Relaxed structures from a DFT study of the Cu vacancy on Al/Cu-terminated θ-CuAl2(101)

They can include metastable forms and reference structures, such as a clean host or a free molecule. Learned potentials proposed many of the starting structures, and made any amorphous part.

A slab (Al66Cu29), relaxed in r2SCAN with the first 54 atoms held:
95
Lattice="7.3883 -9.4601 0 7.2375 9.4601 0 0 0 24" pbc="T T F"
Al 9.391 -6.684 6.5
Al 5.697 -1.953 6.5
Al 10.572 -1.953 6.5
Al 6.878 2.777 6.5
Al 11.753 2.777 6.5
Al 8.059 7.507 6.5
Cu 4.436 -4.151 6.84
Cu 9.311 -4.151 6.84
Cu 0.741 0.579 6.84
Cu 5.617 0.579 6.84
Cu 10.492 0.579 6.84
Cu 6.798 5.309 6.84
Al 6.873 -4.842 7.18
Al 3.179 -0.112 7.18
Al 8.054 -0.112 7.18
Al 12.93 -0.112 7.18
Al 4.36 4.618 7.18
Al 9.235 4.618 7.18
Al 6.873 -7.267 8.374
Al 3.179 -2.537 8.374
Al 8.054 -2.537 8.374
Al 4.36 2.193 8.374
Al 9.235 2.193 8.374
Al 5.541 6.923 8.374
Cu 5.617 -3.229 8.714
Cu 10.492 -3.229 8.714
Cu 1.923 1.502 8.714
Cu 6.798 1.502 8.714
Cu 11.673 1.502 8.714
Cu 7.979 6.232 8.714
Al 4.355 -5.426 9.055
Al 9.231 -5.426 9.055
Al 0.661 -0.696 9.055
Al 5.537 -0.696 9.055
Al 10.412 -0.696 9.055
Al 6.718 4.034 9.055
Al 6.878 -4.839 10.248
Al 3.184 -0.109 10.248
Al 8.059 -0.109 10.248
Al 12.934 -0.109 10.248
Al 4.365 4.622 10.248
Al 9.24 4.622 10.248
Cu 5.617 -7.036 10.588
Cu 1.923 -2.306 10.588
Cu 6.798 -2.306 10.588
Cu 11.673 -2.306 10.588
Cu 3.104 2.424 10.588
Cu 7.979 2.424 10.588
Al 8.054 -7.727 10.929
Al 4.36 -2.997 10.929
Al 9.236 -2.997 10.929
Al 5.541 1.733 10.929
Al 10.417 1.733 10.929
Al 6.722 6.463 10.929
Al 9.284 -5.467 12.205
Al 4.398 -5.439 12.181
Al 0.723 -0.697 12.177
Al 5.624 -0.698 12.201
Al 10.466 -0.71 12.18
Al 6.77 4.021 12.225
Cu 6.801 -6.096 12.62
Al 6.888 -3.657 12.629
Al 11.705 -3.638 12.633
Cu 3.13 -1.353 12.602
Cu 12.884 -1.344 12.605
Al 8.025 1.07 12.625
Al 12.938 1.086 12.617
Cu 4.326 3.388 12.584
Cu 9.183 3.37 12.607
Al 9.227 5.812 12.63
Cu 8.045 -1.405 12.666
Al 3.209 1.103 12.676
Al 10.489 1.715 13.745
Al 6.777 6.451 13.745
Al 8.153 -7.73 13.751
Al 9.393 -3.159 13.833
Al 4.428 -3.004 13.756
Al 5.602 1.769 13.828
Cu 5.695 -4.766 14.637
Cu 2.073 -0.018 14.633
Cu 11.823 0.001 14.64
Cu 8.043 4.677 14.628
Cu 6.933 -0.014 14.661
Al 8.069 -5.214 14.834
Al 4.455 -0.512 14.805
Al 9.337 -0.537 14.8
Al 14.216 -0.482 14.812
Al 3.059 2.805 14.835
Al 10.452 4.253 14.811
Al 5.435 4.369 14.828
Al 5.66 -7.156 15.014
Al 1.927 -2.413 15.016
Al 6.87 -2.431 15.005
Al 11.723 -2.389 14.989
Al 8.072 2.288 15.029
